Relaxed structures: P63/mmc Sc2O2S(0001) on R-3m NaScO2(0001)

3 cells of Sc2O2S(0001) on 4 of NaScO2(0001), with [01-10] along [1-210]; the film is strained by +3.3% and +3.3% in the plane and −2.2% along its normal. The learned potential PET-MAD placed the film on the substrate, for up to three pairs of terminations. DFT then relaxed up to 6 Å on each side of the interface, with the rest of the substrate held and the rest of the film rigid, and the same atoms of each slab alone.

The interface (16 Na, 50 O, 9 S and 34 Sc atoms), relaxed in r2SCAN+rVV10:
109
Lattice="-6.31 0 0 3.155 -5.4646 0 0 0 53.76" pbc="T T F"
Na -1.631 -4.588 6.851
Na -3.209 -1.856 6.851
O -1.618 -2.756 8.154
O -3.195 -0.024 8.154
O -3.124 -5.447 8.251
O -4.701 -2.714 8.251
Sc 0.023 -3.63 9.215
Sc -1.555 -0.897 9.215
Sc -3.17 -3.65 9.339
Sc -4.748 -0.918 9.339
O 1.558 -4.566 10.377
O -1.558 -4.544 10.402
O -3.135 -1.811 10.402
O -0.02 -1.834 10.377
Na 0.009 -5.462 11.927
Na -1.569 -2.729 11.927
Na 1.569 -2.738 11.945
Na -0.008 -0.005 11.945
O -3.155 -3.643 13.514
O 0 -3.643 13.514
O -4.732 -0.911 13.514
O -1.577 -0.911 13.514
Sc -1.577 -4.554 14.623
Sc 1.577 -4.554 14.623
Sc -3.155 -1.821 14.623
Sc 0 -1.821 14.623
O -1.577 -2.732 15.733
O 1.578 -2.732 15.733
O -3.155 0 15.733
O 0 0 15.733
Na -3.155 -3.643 17.3
Na 0 -3.643 17.3
Na -4.732 -0.911 17.3
Na -1.577 -0.911 17.3
O -1.577 -4.554 18.867
O 1.577 -4.554 18.867
O -3.155 -1.821 18.867
O 0 -1.821 18.867
Sc -1.577 -2.732 19.977
Sc 1.577 -2.732 19.977
Sc -3.155 0 19.977
Sc 0 0 19.977
O -3.155 -3.643 21.087
O 0 -3.643 21.087
O -4.732 -0.911 21.087
O -1.577 -0.911 21.087
Na -1.582 -4.56 22.677
Na 1.59 -4.546 22.655
Na -3.163 -1.823 22.677
Na 0.017 -1.813 22.658
O -1.587 -2.74 24.228
O -3.167 -0.006 24.235
O -3.123 -5.449 24.263
O -4.704 -2.713 24.264
Sc 0.023 -3.63 25.293
Sc -1.555 -0.899 25.287
Sc -3.17 -3.652 25.405
Sc -4.75 -0.92 25.437
O 1.57 -4.559 26.377
O -0.036 -1.839 26.4
O -1.52 -4.534 26.496
O -3.113 -1.788 26.485
Na -1.564 -2.721 27.749
Na 0.134 -5.405 27.763
O 0.895 -4.643 30.034
O -2.163 -2.71 30.037
O -5.297 -0.947 30.102
Sc -4.296 -2.733 30.509
Sc -1.124 -0.928 30.624
Sc -1.137 -4.614 30.661
S -3.249 -4.567 32.335
S -0.069 -2.764 32.35
S -3.227 -0.951 32.368
Sc -1.123 -4.581 34.135
Sc -4.282 -2.759 34.125
Sc -1.127 -0.941 34.132
O 0.978 -4.582 34.612
O -2.175 -2.764 34.611
O -5.336 -0.934 34.609
O -1.125 -4.582 36.207
O -4.28 -2.76 36.207
O -1.125 -0.939 36.207
Sc 0.98 -4.581 36.701
Sc -2.175 -2.76 36.701
Sc -5.33 -0.938 36.701
S -3.227 -4.582 38.471
S -0.072 -2.76 38.471
S -3.227 -0.939 38.471
Sc 0.979 -4.583 40.24
Sc -2.176 -2.762 40.24
Sc -5.331 -0.94 40.24
O -1.125 -4.583 40.734
O -4.28 -2.761 40.734
O -1.125 -0.94 40.734
O 0.978 -4.583 42.331
O -2.177 -2.761 42.331
O -5.332 -0.94 42.331
Sc -1.126 -4.584 42.819
Sc -4.281 -2.763 42.819
Sc -1.126 -0.941 42.819
S -3.232 -4.586 44.583
S -0.077 -2.764 44.583
S -3.232 -0.943 44.583
Sc -1.13 -4.581 46.346
Sc -4.285 -2.76 46.346
Sc -1.13 -0.938 46.346
O 0.974 -4.582 46.879
O -2.18 -2.76 46.879
O -5.335 -0.939 46.879

The strained slab of P63/mmc Sc2O2S(0001) alone (18 O, 9 S and 18 Sc atoms), relaxed in r2SCAN+rVV10:
45
Lattice="-6.31 0 0 3.155 -5.4646 0 0 0 30.24" pbc="T T F"
O 0.997 -4.577 6.714
O -2.158 -2.754 6.712
O -5.312 -0.932 6.714
Sc -1.107 -4.574 7.246
Sc -4.262 -2.749 7.246
Sc -1.109 -0.93 7.246
S -3.21 -4.579 9.008
S -0.054 -2.757 9.011
S -3.206 -0.938 9.007
Sc -1.102 -4.575 10.773
Sc -4.259 -2.756 10.772
Sc -1.102 -0.933 10.772
O 1.001 -4.575 11.261
O -2.153 -2.753 11.262
O -5.309 -0.932 11.261
O -1.102 -4.576 12.857
O -4.257 -2.754 12.857
O -1.102 -0.933 12.857
Sc 1.002 -4.575 13.351
Sc -2.153 -2.754 13.351
Sc -5.308 -0.932 13.351
S -3.205 -4.576 15.12
S -0.05 -2.754 15.12
S -3.205 -0.933 15.12
Sc 1.001 -4.577 16.89
Sc -2.154 -2.756 16.89
Sc -5.309 -0.934 16.89
O -1.102 -4.577 17.383
O -4.257 -2.755 17.383
O -1.102 -0.934 17.383
O 1 -4.577 18.98
O -2.155 -2.755 18.98
O -5.31 -0.934 18.98
Sc -1.104 -4.578 19.468
Sc -4.259 -2.757 19.468
Sc -1.104 -0.935 19.468
S -3.209 -4.58 21.233
S -0.054 -2.758 21.233
S -3.209 -0.937 21.233
Sc -1.107 -4.575 22.995
Sc -4.262 -2.754 22.995
Sc -1.107 -0.932 22.995
O 0.997 -4.576 23.528
O -2.158 -2.754 23.528
O -5.313 -0.933 23.528
